Relaxed structures: In2Se3-tet on PtSe2

In the stack, the two sheets are strained by up to about 3% to share a cell.

The stack (In14Pt9Se39), relaxed in r2SCAN+rVV10:
62
Lattice="10.8704 0 0 -5.4352 9.414 0 0 0 26.8435" pbc="T T F"
Se 0.006 2.088 6.96
Se 3.633 2.087 6.964
Se 7.244 2.095 6.965
Se -1.82 5.225 6.96
Se 1.817 5.231 6.959
Se 5.43 5.225 6.964
Se -3.624 8.365 6.963
Se 0 8.376 6.963
Se 3.625 8.377 6.963
Pt 0.004 0 8.329
Pt 7.248 0.005 8.328
Pt -1.809 3.133 8.323
Pt 1.819 3.136 8.319
Pt 5.436 3.137 8.334
Pt -0.002 6.276 8.311
Pt 3.624 6.282 8.325
Pt 7.241 6.273 8.327
Pt -1.813 9.412 8.33
Se 1.815 1.047 9.693
Se 5.431 1.043 9.697
Se 9.068 1.043 9.694
Se 0.011 4.183 9.664
Se 3.624 4.197 9.686
Se 7.254 4.178 9.691
Se -1.82 7.31 9.68
Se 1.801 7.327 9.676
Se 5.433 7.327 9.696
Se 0.306 0.169 13.125
Se 7.296 1.516 13.129
Se 3.414 2.853 13.136
Se 6.521 5.553 13.131
Se 2.649 6.886 13.147
Se -1.235 8.249 13.142
Se -0.478 4.205 13.162
In 4.971 1.069 14.341
In 1.087 2.404 14.338
In 8.065 3.756 14.34
In 4.195 5.098 14.339
In 0.31 6.45 14.341
In -3.576 7.793 14.333
In 3.417 9.139 14.335
Se 4.968 1.069 16.859
Se 1.085 2.411 16.857
Se 8.07 3.756 16.859
Se 4.193 5.098 16.857
Se 0.309 6.448 16.859
Se -3.573 7.792 16.853
Se 3.414 9.137 16.854
In 2.639 0.619 18.523
In 9.627 1.963 18.523
In 5.745 3.308 18.522
In 1.863 4.653 18.524
In -2.02 5.998 18.524
In 4.968 7.343 18.524
In 1.086 8.688 18.523
Se 0.311 0.17 19.805
Se 7.299 1.515 19.807
Se 3.416 2.86 19.807
Se -0.466 4.205 19.806
Se 6.522 5.55 19.807
Se 2.64 6.895 19.806
Se -1.243 8.239 19.806
